Relaxed surfaces of FeNi2 (Immm)

Miller indices refer to the conventional cell with roughly a = 2.5 Å, b = 7.5 Å, c = 3.5 Å. A slab's termination, or an adsorbate's site, needn't be the most stable one. Unless it was free, the lattice is the bulk crystal's, which may come from another functional.

A (031) slab (6 Fe and 12 Ni atoms, net moment 26.2 μB), relaxed in r2SCAN:
18
Lattice="2.5244 0 0 1.2622 6.3895 0 0 0 24.3244" pbc="T T F"
Fe 1.262 0.844 7.134
Ni 2.524 2.989 7.081
Ni 1.262 5.086 7.076
Ni 2.524 1.496 9.114
Fe 1.262 3.62 9.109
Ni 2.524 5.749 9.082
Ni 1.262 2.134 11.148
Ni 2.524 4.259 11.145
Fe 1.262 6.387 11.14
Ni 1.262 0.621 13.177
Fe 2.524 2.756 13.185
Ni 1.262 4.884 13.179
Ni 2.524 1.258 15.21
Ni 1.262 3.395 15.242
Fe 2.524 5.524 15.215
Fe 1.262 1.911 17.19
Ni 2.524 4.058 17.249
Ni 1.262 6.155 17.243

A (101) slab (6 Fe and 12 Ni atoms, net moment 25.9 μB), relaxed in r2SCAN:
18
Lattice="4.2551 0 0 -2.1275 3.7982 0 0 0 24.3008" pbc="T T F"
Fe 0.064 0 7.008
Ni 2.155 1.263 7.133
Ni 0.028 2.535 7.133
Fe 2.801 0 9.087
Ni 0.645 1.254 9.085
Ni 2.773 2.544 9.085
Fe 1.272 0 11.135
Ni 3.397 1.268 11.136
Ni 1.27 2.53 11.136
Fe 4.005 0 13.165
Ni 1.879 1.268 13.165
Ni -0.248 2.53 13.165
Fe 2.476 0 15.214
Ni 0.376 1.254 15.215
Ni 2.504 2.544 15.215
Ni 3.121 1.263 17.167
Ni 0.994 2.535 17.167
Fe 0.958 0 17.293

A (051) slab (16 Fe and 32 Ni atoms, net moment 70.9 μB), relaxed in r2SCAN:
48
Lattice="2.5244 0 0 0 18.7357 0 0 0 25.2504" pbc="T T F"
Fe 0 18.613 7.207
Ni 1.262 16.56 7.567
Ni 0 7.215 7.668
Ni 1.262 5.194 8.003
Ni 0 14.538 8.018
Fe 0 3.142 8.487
Fe 1.262 12.494 8.535
Ni 1.262 1.097 8.853
Ni 0 10.419 8.911
Ni 1.262 8.383 9.345
Ni 0 17.705 9.375
Fe 0 6.261 9.858
Fe 1.262 15.618 9.864
Ni 1.262 4.171 10.309
Ni 0 13.551 10.33
Ni 0 2.092 10.752
Ni 1.262 11.463 10.759
Fe 1.262 0.022 11.226
Fe 0 9.393 11.241
Ni 1.262 7.323 11.697
Ni 0 16.684 11.704
Ni 0 5.241 12.157
Ni 1.262 14.609 12.178
Fe 1.262 3.158 12.615
Fe 0 12.523 12.635
Ni 0 1.072 13.072
Ni 1.262 10.44 13.093
Ni 1.262 17.733 13.546
Ni 0 8.358 13.553
Fe 1.262 6.288 14.01
Fe 0 15.659 14.024
Ni 0 4.219 14.492
Ni 1.262 13.589 14.499
Ni 1.262 2.13 14.92
Ni 0 11.511 14.942
Fe 0 0.063 15.387
Fe 1.262 9.421 15.392
Ni 0 7.298 15.905
Ni 1.262 16.712 15.875
Ni 1.262 5.262 16.339
Ni 0 14.584 16.397
Fe 0 3.187 16.715
Fe 1.262 12.539 16.764
Ni 1.262 1.143 17.233
Ni 0 10.487 17.247
Ni 1.262 8.466 17.582
Ni 0 17.857 17.683
Fe 1.262 15.804 18.043
